Relaxed structures: Cmc21 Si2N2O(100) on R-3m MgB9N(0001)

2 cells of Si2N2O(100) on 2 of MgB9N(0001), with [010] along [1-210]; the film is strained by −0.2% and −2.2% in the plane and +0.5% along its normal. The learned potential PET-MAD placed the film on the substrate, for up to three pairs of terminations. DFT then relaxed up to 6 Å on each side of the interface, with the rest of the substrate held and the rest of the film rigid, and the same atoms of each slab alone.

The interface (108 B, 12 Mg, 52 N, 20 O and 40 Si atoms), relaxed in r2SCAN+rVV10:
232
Lattice="5.4759 0 0 0 9.4845 0 0 0 56" pbc="T T F"
Mg 5.45 0.011 7.148
Mg 2.712 4.754 7.148
B 3.545 2.05 7.245
B 0.807 6.793 7.245
B 2.739 0.655 7.257
B 1.937 2.05 7.256
B 0.001 5.397 7.257
B 4.675 6.793 7.256
B 0.871 2.66 8.397
B 4.604 2.657 8.396
B 0 4.17 8.396
B 1.866 7.399 8.396
B 3.608 7.402 8.397
B 2.738 8.912 8.396
N 0.001 0 9.213
N 2.739 4.742 9.213
B 0.001 1.488 9.484
B 1.45 3.998 9.485
B 4.028 3.998 9.482
B 2.739 6.231 9.484
B 1.29 8.74 9.482
B 4.188 8.74 9.485
B 2.738 0.099 10.096
B 1.456 2.321 10.096
B 4.023 2.322 10.096
B 0 4.841 10.096
B 1.285 7.064 10.096
B 4.194 7.063 10.096
N 2.739 1.581 10.444
N 0.001 6.323 10.444
B 0.001 2.143 11.146
B 0.884 3.672 11.146
B 4.594 3.671 11.146
B 2.739 6.886 11.146
B 1.856 8.414 11.146
B 3.622 8.414 11.146
B 0 1.006 12.395
B 1.867 4.239 12.395
B 3.609 4.239 12.395
B 2.738 5.748 12.395
B 0.871 8.981 12.395
B 4.604 8.981 12.395
Mg 2.738 1.581 12.537
Mg 0 6.323 12.537
Mg 0 3.162 13.698
Mg 2.738 7.904 13.698
B 0.871 0.503 13.839
B 4.604 0.503 13.839
B 2.738 3.736 13.839
B 1.867 5.245 13.839
B 3.609 5.245 13.839
B 0 8.478 13.839
B 1.853 1.07 15.094
B 3.623 1.07 15.094
B 2.738 2.603 15.094
B 0.885 5.812 15.094
B 4.591 5.812 15.094
B 0 7.345 15.094
N 0 3.162 15.783
N 2.738 7.904 15.783
B 1.283 2.421 16.123
B 4.193 2.421 16.123
B 0 4.643 16.123
B 1.455 7.163 16.123
B 4.021 7.163 16.123
B 2.738 9.385 16.123
B 1.283 0.741 16.766
B 4.193 0.741 16.766
B 2.738 3.26 16.766
B 1.455 5.483 16.766
B 4.021 5.483 16.766
B 0 8.003 16.766
N 0 0 17.106
N 2.738 4.742 17.106
B 2.738 0.559 17.795
B 1.853 2.092 17.795
B 3.623 2.092 17.795
B 0 5.301 17.795
B 0.885 6.834 17.795
B 4.591 6.834 17.795
B 0.871 2.658 19.05
B 4.604 2.658 19.05
B 0 4.168 19.05
B 1.867 7.401 19.05
B 3.609 7.401 19.05
B 2.738 8.91 19.05
Mg 0 0 19.191
Mg 2.738 4.742 19.191
Mg 2.738 1.581 20.352
Mg 0 6.323 20.352
B 0 2.155 20.494
B 0.871 3.665 20.494
B 4.604 3.665 20.494
B 2.738 6.898 20.494
B 1.867 8.407 20.494
B 3.609 8.407 20.494
B 1.856 4.23 21.743
B 3.62 4.237 21.745
B 0.881 8.975 21.74
B 4.59 8.983 21.744
B 5.474 1.023 21.753
B 2.742 5.765 21.751
N 2.743 1.58 22.438
N 5.471 6.322 22.441
B 1.455 0.84 22.774
B 4.026 0.847 22.804
B 2.745 3.06 22.764
B 1.286 5.583 22.768
B 4.188 5.587 22.802
B 5.465 7.81 22.759
B 0.008 1.681 23.434
B 1.286 3.882 23.409
B 4.189 3.902 23.405
B 2.738 6.428 23.425
B 1.45 8.629 23.407
B 4.017 8.653 23.409
N 0 3.163 23.703
N 2.734 7.902 23.718
B 1.837 5.236 24.448
B 5.447 8.437 24.437
B 0.934 0.49 24.463
B 4.595 0.549 24.523
B 2.752 3.684 24.466
B 3.619 5.288 24.525
B 0.55 5.584 25.379
B 2.229 0.838 25.47
B 2.44 2.545 25.705
Mg 4.913 3.27 25.712
B 0.125 7.298 25.654
Mg 3.08 7.986 25.791
B 4.559 5.819 25.974
B 3.723 0.98 26.067
O 1.317 2.994 26.574
O 1.197 7.715 26.615
Si 4.485 0.578 27.926
Si 4.58 5.326 27.929
Si 0.845 2.859 28.147
Si 0.757 7.633 28.196
N 4.746 3.6 28.294
N 4.69 8.375 28.377
N 0.58 1.211 28.458
N 0.579 5.987 28.566
N 3.355 5.991 28.996
N 3.352 1.259 29.069
N 2.011 3.613 29.136
N 1.988 8.364 29.124
Si 1.829 0.547 29.439
Si 3.569 2.912 29.411
Si 1.853 5.284 29.44
Si 3.531 7.644 29.42
O 1.522 0.859 31
O 3.989 3.215 30.958
O 1.578 5.61 31
O 3.962 7.921 30.962
Si 1.945 0.558 32.536
Si 3.617 2.93 32.535
Si 1.945 5.301 32.536
Si 3.617 7.673 32.535
N 3.467 1.271 32.895
N 2.089 3.641 32.89
N 3.467 6.013 32.895
N 2.089 8.383 32.89
N 0.728 1.271 33.513
N 4.827 3.641 33.518
N 0.728 6.013 33.513
N 4.827 8.383 33.518
Si 4.682 0.558 33.872
Si 0.879 2.93 33.873
Si 4.682 5.301 33.872
Si 0.879 7.672 33.873
O 4.336 0.834 35.434
O 1.238 3.208 35.433
O 4.336 5.576 35.434
O 1.238 7.951 35.433
Si 4.683 0.558 36.995
Si 0.879 2.93 36.993
Si 4.683 5.301 36.995
Si 0.879 7.673 36.993
N 4.827 3.641 37.348
N 4.827 8.383 37.348
N 0.73 1.271 37.353
N 0.73 6.013 37.353
N 3.466 1.271 37.971
N 2.089 3.641 37.977
N 3.466 6.013 37.971
N 2.089 8.383 37.977
Si 1.944 0.558 38.331
Si 3.617 2.93 38.331
Si 1.944 5.301 38.331
Si 3.617 7.672 38.331
O 1.598 0.834 39.892
O 3.976 3.208 39.891
O 1.598 5.576 39.892
O 3.976 7.951 39.891
Si 1.945 0.558 41.453
Si 3.617 2.93 41.452
Si 1.945 5.301 41.453
Si 3.617 7.673 41.452
N 3.467 1.271 41.812
N 2.089 3.641 41.807
N 3.467 6.013 41.812
N 2.089 8.383 41.807
N 0.728 1.271 42.429
N 4.827 3.641 42.435
N 0.728 6.013 42.429
N 4.827 8.383 42.435
Si 4.682 0.558 42.789
Si 0.879 2.93 42.79
Si 4.682 5.301 42.789
Si 0.879 7.672 42.79
O 1.218 3.243 44.348
O 1.218 7.986 44.348
O 4.319 0.815 44.35
O 4.319 5.557 44.35
Si 4.742 0.579 45.903
Si 0.908 2.907 45.909
Si 4.742 5.322 45.903
Si 0.908 7.649 45.909
N 0.79 1.251 46.198
N 0.79 5.994 46.198
N 4.869 3.658 46.299
N 4.869 8.4 46.299
N 3.495 1.256 46.861
Si 3.536 2.889 46.898
N 2.094 3.674 46.883
N 3.495 5.999 46.861
Si 3.536 7.631 46.898
N 2.094 8.417 46.883
Si 1.897 0.607 47.437
Si 1.897 5.349 47.437
O 1.599 0.936 48.889
O 1.599 5.678 48.889

The slab of R-3m MgB9N(0001) alone (108 B, 12 Mg and 12 N atoms), relaxed in r2SCAN+rVV10:
132
Lattice="5.4759 0 0 0 9.4845 0 0 0 32" pbc="T T F"
Mg 5.45 0.011 6.716
Mg 2.712 4.754 6.716
B 2.739 0.655 6.826
B 1.937 2.05 6.825
B 3.545 2.05 6.813
B 0.001 5.397 6.826
B 0.807 6.793 6.813
B 4.675 6.793 6.825
B 0.871 2.66 7.965
B 4.604 2.657 7.964
B 0 4.17 7.964
B 1.866 7.399 7.964
B 3.608 7.402 7.965
B 2.738 8.912 7.964
N 0.001 0 8.781
N 2.739 4.742 8.781
B 0.001 1.488 9.052
B 1.45 3.998 9.053
B 4.028 3.998 9.05
B 2.739 6.231 9.052
B 1.29 8.74 9.05
B 4.188 8.74 9.053
B 2.738 0.099 9.665
B 1.456 2.321 9.664
B 4.023 2.322 9.664
B 0 4.841 9.665
B 1.285 7.064 9.664
B 4.194 7.063 9.664
N 2.739 1.581 10.012
N 0.001 6.323 10.012
B 0.001 2.143 10.714
B 0.884 3.672 10.714
B 4.594 3.671 10.714
B 2.739 6.886 10.714
B 1.856 8.414 10.714
B 3.622 8.414 10.714
B 0 1.006 11.963
B 1.867 4.239 11.963
B 3.609 4.239 11.963
B 2.738 5.748 11.963
B 0.871 8.981 11.963
B 4.604 8.981 11.963
Mg 2.738 1.581 12.105
Mg 0 6.323 12.105
Mg 0 3.162 13.266
Mg 2.738 7.904 13.266
B 0.871 0.503 13.407
B 4.604 0.503 13.407
B 2.738 3.736 13.407
B 1.867 5.245 13.407
B 3.609 5.245 13.407
B 0 8.478 13.407
B 1.853 1.07 14.662
B 3.623 1.07 14.662
B 2.738 2.603 14.662
B 0.885 5.812 14.662
B 4.591 5.812 14.662
B 0 7.345 14.662
N 0 3.162 15.351
N 2.738 7.904 15.351
B 1.283 2.421 15.691
B 4.193 2.421 15.691
B 0 4.643 15.691
B 1.455 7.163 15.691
B 4.021 7.163 15.691
B 2.738 9.385 15.691
B 1.283 0.741 16.334
B 4.193 0.741 16.334
B 2.738 3.26 16.334
B 1.455 5.483 16.334
B 4.021 5.483 16.334
B 0 8.003 16.334
N 0 0 16.674
N 2.738 4.742 16.674
B 2.738 0.559 17.363
B 1.853 2.092 17.363
B 3.623 2.092 17.363
B 0 5.301 17.363
B 0.885 6.834 17.363
B 4.591 6.834 17.363
B 0.871 2.658 18.618
B 4.604 2.658 18.618
B 0 4.168 18.618
B 1.867 7.401 18.618
B 3.609 7.401 18.618
B 2.738 8.91 18.618
Mg 0 0 18.759
Mg 2.738 4.742 18.759
Mg 2.738 1.581 19.92
Mg 0 6.323 19.92
B 0 2.155 20.062
B 0.871 3.665 20.062
B 4.604 3.665 20.062
B 2.738 6.898 20.062
B 1.867 8.407 20.062
B 3.609 8.407 20.062
B 0.004 1.023 21.316
B 1.856 4.229 21.321
B 3.623 4.229 21.325
B 2.736 5.76 21.313
B 0.884 8.979 21.306
B 4.595 8.98 21.3
N 2.738 1.582 22.025
N 5.472 6.322 21.996
B 4.024 0.844 22.349
B 1.284 5.585 22.334
B 4.186 5.583 22.346
B 0.001 7.804 22.315
B 1.456 0.834 22.363
B 2.745 3.066 22.373
B 4.015 8.647 22.943
B 0.004 1.673 22.976
B 1.285 3.9 23
B 4.197 3.905 23.006
B 2.727 6.43 22.989
B 1.449 8.634 22.97
N 0.005 3.155 23.3
N 2.733 7.908 23.272
B 4.596 0.509 24.047
B 1.837 5.267 24.037
B 3.639 5.28 24.028
B 5.465 8.443 24.002
B 0.888 0.479 24.066
B 2.751 3.741 24.08
B 0.541 5.58 25.021
B 5.145 7.161 24.982
B 1.939 1.102 25.244
B 3.567 1.149 25.241
B 2.723 2.521 25.222
Mg 0 2.677 25.339
Mg 3.013 8.393 25.267
B 4.554 5.825 25.461

The strained slab of Cmc21 Si2N2O(100) alone (40 N, 20 O and 40 Si atoms), relaxed in r2SCAN+rVV10:
100
Lattice="5.4759 0 0 0 9.4845 0 0 0 35.84" pbc="T T F"
O 1.288 3.344 6.715
O 1.288 8.086 6.715
Si 0.936 3.009 8.15
Si 0.936 7.752 8.15
Si 4.768 0.548 8.671
N 0.727 1.34 8.715
N 4.809 3.659 8.71
Si 4.768 5.29 8.671
N 0.727 6.083 8.715
N 4.809 8.401 8.71
N 3.433 1.321 9.274
N 3.433 6.063 9.274
N 2.035 3.656 9.408
N 2.035 8.398 9.408
Si 1.92 0.573 9.675
Si 3.565 2.984 9.679
Si 1.92 5.315 9.675
Si 3.565 7.726 9.679
O 1.617 0.916 11.237
O 4.006 3.22 11.231
O 1.617 5.658 11.237
O 4.006 7.962 11.231
Si 1.959 0.594 12.793
Si 3.631 2.966 12.792
Si 1.959 5.336 12.793
Si 3.631 7.708 12.792
N 2.104 3.676 13.147
N 2.104 8.418 13.147
N 3.482 1.307 13.152
N 3.482 6.049 13.152
N 0.743 1.306 13.769
N 4.842 3.676 13.775
N 0.743 6.049 13.769
N 4.842 8.418 13.775
Si 4.696 0.594 14.129
Si 0.893 2.966 14.13
Si 4.696 5.336 14.129
Si 0.893 7.708 14.13
O 4.351 0.869 15.691
O 1.253 3.244 15.69
O 4.351 5.611 15.691
O 1.253 7.986 15.69
Si 0.893 2.966 17.25
Si 0.893 7.708 17.25
Si 4.697 0.594 17.252
Si 4.697 5.336 17.252
N 0.744 1.307 17.61
N 4.842 3.676 17.605
N 0.744 6.049 17.61
N 4.842 8.418 17.605
N 3.481 1.306 18.228
N 2.104 3.676 18.233
N 3.481 6.049 18.228
N 2.104 8.418 18.233
Si 1.958 0.594 18.587
Si 3.631 2.966 18.588
Si 1.958 5.336 18.587
Si 3.631 7.708 18.588
O 1.613 0.869 20.149
O 3.991 3.244 20.148
O 1.613 5.611 20.149
O 3.991 7.986 20.148
Si 1.959 0.594 21.71
Si 3.631 2.966 21.709
Si 1.959 5.336 21.71
Si 3.631 7.708 21.709
N 3.482 1.307 22.068
N 2.104 3.676 22.064
N 3.482 6.049 22.068
N 2.104 8.418 22.064
N 0.743 1.306 22.686
N 4.842 3.676 22.692
N 0.743 6.049 22.686
N 4.842 8.418 22.692
Si 4.696 0.594 23.046
Si 0.893 2.966 23.047
Si 4.696 5.336 23.046
Si 0.893 7.708 23.047
O 4.334 0.851 24.607
O 1.232 3.279 24.605
O 4.334 5.593 24.607
O 1.232 8.021 24.605
Si 4.757 0.615 26.159
Si 0.923 2.943 26.166
Si 4.757 5.357 26.159
Si 0.923 7.685 26.166
N 0.805 1.287 26.455
N 0.805 6.029 26.455
N 4.884 3.693 26.556
N 4.884 8.435 26.556
N 3.51 1.292 27.118
N 2.109 3.71 27.14
N 3.51 6.034 27.118
N 2.109 8.452 27.14
Si 3.551 2.924 27.155
Si 3.551 7.667 27.155
Si 1.912 0.642 27.694
Si 1.912 5.385 27.694
O 1.614 0.971 29.146
O 1.614 5.713 29.146
